Relaxed point defects in Mg3ZnS4 (P-43m)

Each is one defect in a periodic cell, named by the atoms that it adds and removes. Nearby atoms may have rearranged, and its site needn't be the most stable one. Unless it was free, the lattice is the bulk crystal's, which may come from another functional.

One S vacancy (Mg36S47Zn12, charge +2), relaxed in r2SCAN:
95
Lattice="5.5942 11.1885 5.5942 5.5942 5.5942 -11.1885 -5.5942 11.1885 -5.5942" pbc="T T T"
Mg 3.165 16.449 -13.607
S 4.225 12.554 -12.548
S 1.333 15.402 -12.533
S 4.28 18.193 -12.496
S 4.241 23.76 -12.534
Zn 5.6 11.233 -11.169
Mg 2.785 13.943 -11.152
Zn 5.587 22.365 -11.182
Zn 0.009 16.785 -11.12
Zn 5.637 16.764 -11.131
Mg 2.808 19.577 -11.121
S 4.226 9.819 -9.841
S 1.345 12.52 -9.841
S 6.962 12.555 -9.813
S -1.368 15.402 -9.801
S 4.218 15.407 -9.826
S 1.368 18.139 -9.794
S 6.959 18.159 -9.816
S 4.236 21.02 -9.8
S 6.961 23.715 -9.812
Mg 2.764 11.203 -8.399
Mg 8.403 11.232 -8.374
Mg 0.028 13.952 -8.416
Mg 5.59 13.985 -8.383
Mg 2.797 16.761 -8.368
Mg 8.35 16.759 -8.424
Mg -0.008 19.561 -8.361
Mg 5.59 19.576 -8.378
Mg 2.794 22.359 -8.36
Mg 8.395 22.354 -8.38
Mg 5.601 25.119 -8.387
Mg 5.275 8.749 -8.01
S 1.378 9.808 -6.951
S -1.353 12.508 -6.952
S 4.238 12.519 -6.967
S 1.355 15.381 -6.951
S 4.232 18.132 -6.961
S 9.804 18.144 -6.97
S 6.964 20.997 -6.951
S 4.223 6.917 -6.942
S 7.017 9.865 -6.897
S 6.957 15.409 -6.949
S 1.357 20.995 -6.945
S 4.228 23.733 -6.944
Zn 10.812 16.387 -5.965
Mg -2.423 14.344 -5.905
Mg 2.763 8.36 -5.556
Zn 0.064 11.188 -5.566
Mg 8.34 13.94 -5.584
Mg 2.82 13.967 -5.593
Zn 0.065 16.815 -5.595
Zn 5.576 16.77 -5.595
Mg 2.814 19.574 -5.604
Mg 8.351 19.556 -5.577
Zn 5.575 22.341 -5.609
Mg 2.795 25.166 -5.593
Zn 5.591 11.222 -5.528
S -1.355 9.807 -4.251
S 1.337 6.925 -4.241
S 4.234 9.79 -4.234
S 1.388 12.546 -4.214
S 6.952 12.544 -4.181
S 4.235 15.4 -4.229
S 9.806 15.387 -4.206
S -1.306 15.462 -4.167
S 1.406 18.138 -4.229
S 6.939 18.133 -4.223
S 4.229 21.001 -4.222
Mg 2.779 5.609 -2.821
Mg 0.027 8.349 -2.8
Mg 2.814 11.165 -2.789
Mg 0.06 13.985 -2.778
Mg 5.577 13.979 -2.772
Mg 2.819 16.764 -2.792
Mg 8.346 16.778 -2.798
Mg 0.002 19.533 -2.842
Mg 5.588 19.573 -2.79
Mg 2.79 22.374 -2.833
S 1.338 4.226 -1.356
S 1.351 9.816 -1.367
S 4.219 12.538 -1.354
S 6.957 15.406 -1.357
S 4.234 18.14 -1.36
S 1.381 20.98 -1.377
S 4.214 6.924 -1.347
S 1.378 15.429 -1.348
Mg 2.795 8.391 0.001
Zn 5.583 11.175 -0.008
Mg 2.802 13.983 0.003
Zn 5.568 16.747 -0.012
Mg 2.792 19.523 0.015
S 4.229 9.814 1.37
S 6.957 12.539 1.353
S 4.231 15.402 1.378
Mg 5.605 13.962 2.767

One S vacancy (Mg36S47Zn12), relaxed in r2SCAN:
95
Lattice="5.5942 11.1885 5.5942 5.5942 5.5942 -11.1885 -5.5942 11.1885 -5.5942" pbc="T T T"
Zn 0.26 17.054 -16.514
Mg 2.669 16.834 -14.112
Mg 2.793 22.363 -13.988
S 4.221 12.55 -12.558
S 1.359 15.44 -12.586
S 4.172 18.107 -12.609
S 4.223 23.741 -12.556
Zn 5.588 11.187 -11.19
Mg 2.788 13.996 -11.2
Zn -0.01 16.775 -11.189
Zn 5.575 16.771 -11.204
Mg 2.784 19.554 -11.21
Zn 5.583 22.369 -11.196
S 4.257 9.784 -9.828
S 1.36 12.547 -9.817
S 6.956 12.549 -9.824
S -1.37 15.41 -9.82
S 4.221 15.414 -9.821
S 1.356 18.133 -9.822
S 6.956 18.13 -9.822
S 4.219 20.987 -9.843
S 6.95 23.728 -9.826
Mg 5.656 8.253 -8.528
Mg 2.817 11.165 -8.399
Mg -0.018 13.976 -8.368
Mg 5.605 13.991 -8.387
Mg 2.785 16.771 -8.381
Mg -0.004 19.563 -8.381
Mg 5.584 19.566 -8.395
Mg 2.797 22.36 -8.402
Mg 8.384 22.364 -8.395
Mg 5.581 25.175 -8.402
Mg 8.43 16.804 -8.347
S 4.258 6.951 -6.996
S 6.943 9.748 -7.029
S 1.366 9.816 -6.962
S 4.242 12.538 -6.967
S 6.971 15.426 -6.951
S 4.216 18.14 -6.952
S 1.361 21.006 -6.958
S 6.952 21.001 -6.96
S 4.226 23.732 -6.966
S -1.404 12.546 -6.928
S 1.354 15.407 -6.94
S 9.889 18.142 -6.886
Mg 2.817 8.378 -5.611
Zn -0.003 11.181 -5.603
Zn 5.618 11.153 -5.627
Mg 2.807 13.969 -5.597
Mg 8.442 14.03 -5.579
Zn -0.032 16.749 -5.567
Zn 5.592 16.781 -5.59
Mg 2.775 19.562 -5.582
Mg 8.394 19.565 -5.603
Zn 5.585 22.367 -5.593
Mg -2.935 13.85 -5.531
S 6.983 12.543 -4.262
S 1.368 6.95 -4.231
S -1.4 9.846 -4.235
S 4.245 9.81 -4.24
S 1.365 12.54 -4.237
S -1.436 15.344 -4.244
S 4.226 15.411 -4.229
S 9.898 15.486 -4.235
S 1.331 18.141 -4.202
S 6.957 18.142 -4.224
S 4.214 21.004 -4.224
Mg 2.787 5.57 -2.774
Mg -0.015 8.4 -2.806
Mg 2.803 11.175 -2.809
Mg -0.024 13.959 -2.808
Mg 5.603 13.965 -2.817
Mg 2.783 16.767 -2.794
Mg 8.399 16.762 -2.807
Mg 5.588 19.572 -2.798
Mg 2.779 22.358 -2.784
Mg 0.011 19.625 -2.742
S 4.22 6.944 -1.35
S 1.363 9.818 -1.373
S 4.233 12.544 -1.376
S 1.342 15.392 -1.374
S 6.954 15.411 -1.373
S 4.218 18.142 -1.365
S 1.356 4.191 -1.333
S 1.355 21.08 -1.283
Mg 2.797 8.396 0.011
Zn 5.589 11.184 0.002
Mg 2.788 13.969 -0.008
Mg 8.388 13.978 -0.005
Zn 5.583 16.775 -0.001
Mg 2.781 19.579 -0.007
S 4.231 9.829 1.381
S 6.959 12.549 1.364
S 4.223 15.401 1.363
Mg 5.58 13.968 2.806

One S vacancy (Mg36S47Zn12, charge -1, atomic moments summing to 0.4 μB), relaxed in r2SCAN:
95
Lattice="5.5942 11.1885 5.5942 5.5942 5.5942 -11.1885 -5.5942 11.1885 -5.5942" pbc="T T T"
Zn 0.217 17.083 -16.53
S 1.38 15.481 -12.624
S 4.215 23.718 -12.565
Zn 5.589 11.147 -11.187
Zn 0.004 11.191 -11.186
Mg 2.777 14.016 -11.233
Zn -0.004 16.776 -11.216
Zn 5.587 16.775 -11.194
Mg 2.784 19.568 -11.236
Zn 5.586 22.37 -11.195
S 4.289 9.742 -9.805
S 6.951 12.534 -9.829
S 1.372 12.558 -9.816
S -1.36 15.409 -9.821
S 4.215 15.406 -9.827
S 1.363 18.141 -9.833
S 6.958 18.135 -9.823
S 4.22 20.993 -9.834
Mg 5.831 8.163 -8.602
Mg 2.831 11.142 -8.411
Mg 5.59 13.974 -8.4
Mg 2.787 16.776 -8.397
Mg -0.001 19.568 -8.398
Mg 5.598 19.572 -8.392
Mg 2.803 22.374 -8.4
Mg 8.393 22.359 -8.388
Mg 5.589 25.197 -8.415
Mg -0.039 13.957 -8.349
S 4.293 6.96 -7.032
S 1.367 9.814 -6.953
S 6.917 9.783 -6.998
S 4.221 12.545 -6.968
S 1.358 15.408 -6.959
S 6.948 15.405 -6.962
S 4.222 18.142 -6.958
S 9.809 18.134 -6.972
S 1.363 21.011 -6.963
S 4.24 23.741 -6.964
S -1.438 12.557 -6.893
S 6.957 21.004 -6.945
Zn -0.001 5.595 -5.586
Mg 2.838 8.361 -5.632
Zn -0.026 11.181 -5.595
Zn 5.6 11.163 -5.622
Mg 2.79 13.974 -5.595
Mg 8.414 13.995 -5.589
Zn -0.022 16.766 -5.586
Zn 5.599 16.781 -5.595
Mg 2.791 19.576 -5.587
Mg 8.416 19.551 -5.605
Mg 2.799 25.165 -5.596
Mg -2.993 13.766 -5.347
S -1.393 15.386 -4.267
S 1.373 6.96 -4.221
S 4.227 9.812 -4.234
S -1.432 9.883 -4.212
S 1.355 12.547 -4.23
S 6.958 12.542 -4.242
S 4.223 15.415 -4.229
S 9.834 15.417 -4.242
S 1.356 18.145 -4.224
S 6.953 18.142 -4.223
S 4.226 21.016 -4.224
Mg -2.952 11.437 -2.957
Mg 2.776 5.545 -2.76
Mg -0.041 8.419 -2.814
Mg 2.791 11.181 -2.805
Mg -0.047 13.974 -2.807
Mg 5.602 13.98 -2.803
Mg -2.808 16.733 -2.807
Mg 2.787 16.78 -2.788
Mg 8.42 16.757 -2.817
Mg 0.008 19.596 -2.763
Mg 5.591 19.572 -2.793
Mg 2.775 22.351 -2.761
S -1.366 6.948 -1.365
S 4.22 6.951 -1.372
S 1.363 9.811 -1.375
S -1.366 12.519 -1.365
S 4.23 12.548 -1.37
S 1.355 15.399 -1.37
S 6.961 15.42 -1.365
S 4.223 18.148 -1.351
S 1.383 4.146 -1.298
S 1.344 21.028 -1.336
Mg 2.789 8.378 0
Zn 5.591 11.188 0.009
Mg 2.795 13.976 0.006
Mg 2.771 19.606 -0.003
S 4.228 9.809 1.359
S 6.965 12.547 1.364
S 4.241 15.408 1.367
S 1.366 18.128 1.367
Mg 2.806 11.185 2.808
Mg 5.583 13.956 2.826

One S vacancy (Mg36S47Zn12, charge +1, atomic moments summing to 0.2 μB), relaxed in r2SCAN:
95
Lattice="5.5942 11.1885 5.5942 5.5942 5.5942 -11.1885 -5.5942 11.1885 -5.5942" pbc="T T T"
Mg 2.809 11.185 -13.972
Mg 0.022 13.964 -13.973
S 1.365 15.457 -12.578
Mg 2.779 8.395 -11.163
Zn 0.002 11.19 -11.181
Mg -2.791 13.99 -11.183
Mg 2.796 13.996 -11.186
Zn 0 16.781 -11.16
Zn 5.6 16.781 -11.18
Mg 2.805 19.589 -11.153
Zn 5.598 22.378 -11.181
S 4.273 9.79 -9.821
S 1.371 12.55 -9.819
S -1.362 15.413 -9.805
S 4.229 15.425 -9.825
S 1.366 18.144 -9.816
S 4.236 21.028 -9.81
Mg 2.778 5.609 -8.38
Mg 0.004 8.395 -8.383
Mg -2.788 11.204 -8.408
Mg 2.815 11.183 -8.393
Mg 0.003 13.974 -8.375
Mg 5.592 13.99 -8.392
Mg 2.798 16.779 -8.382
Mg 8.345 16.774 -8.435
Mg 0.002 19.574 -8.379
Mg 5.595 19.591 -8.38
Mg 2.797 22.375 -8.369
Mg 5.627 8.442 -8.334
S 4.272 6.954 -6.987
S 1.382 9.819 -6.956
S 4.24 12.548 -6.961
S 1.367 15.406 -6.953
S 6.962 15.421 -6.953
S 4.236 18.146 -6.96
S 9.799 18.155 -6.982
S 6.986 9.845 -6.934
S -1.394 12.549 -6.916
S 1.363 21.008 -6.946
S 6.97 21.015 -6.945
S 4.238 23.749 -6.95
Zn 10.862 16.46 -5.917
Zn 0.004 5.596 -5.589
Mg -2.787 8.371 -5.571
Mg 2.812 8.379 -5.591
Zn 0.026 11.186 -5.594
Zn 5.579 11.193 -5.574
Mg 8.344 13.943 -5.593
Mg -2.74 14.036 -5.561
Mg 2.808 13.979 -5.592
Zn 0.02 16.788 -5.608
Zn 5.588 16.783 -5.593
Mg 2.812 19.582 -5.597
S 1.368 6.956 -4.223
S 4.234 9.811 -4.226
S -1.39 9.862 -4.229
S 1.37 12.55 -4.228
S 6.946 12.541 -4.203
S -1.34 15.439 -4.201
S 4.239 15.413 -4.23
S 9.804 15.394 -4.217
S 1.389 18.135 -4.24
S 6.956 18.145 -4.224
S 4.235 21.016 -4.219
Mg 0.024 2.8 -2.813
Mg 2.795 5.588 -2.779
Mg 0.002 8.403 -2.798
Mg 2.805 11.185 -2.796
Mg 0.035 13.995 -2.788
Mg 5.589 13.988 -2.78
Mg 2.817 16.78 -2.795
Mg -0.001 19.538 -2.843
Mg -2.741 11.213 -2.74
S -1.358 6.968 -1.358
S 4.226 6.953 -1.353
S 1.361 9.832 -1.364
S 4.226 12.55 -1.355
S 1.376 15.435 -1.356
S 6.967 15.422 -1.357
S -1.354 18.163 -1.353
S 4.237 18.155 -1.355
S 1.374 20.99 -1.383
S 1.367 4.196 -1.32
S -1.348 12.586 -1.347
Zn 0.007 5.614 0.008
Mg 2.794 8.396 -0.002
Zn 5.592 11.188 -0.002
Mg 2.806 13.997 0.002
S 1.369 6.963 1.37
S 4.231 9.826 1.37
S 1.354 12.574 1.356
S 6.963 12.551 1.363
S 4.242 15.42 1.378
S 1.374 18.143 1.376
Mg 2.806 5.616 2.807
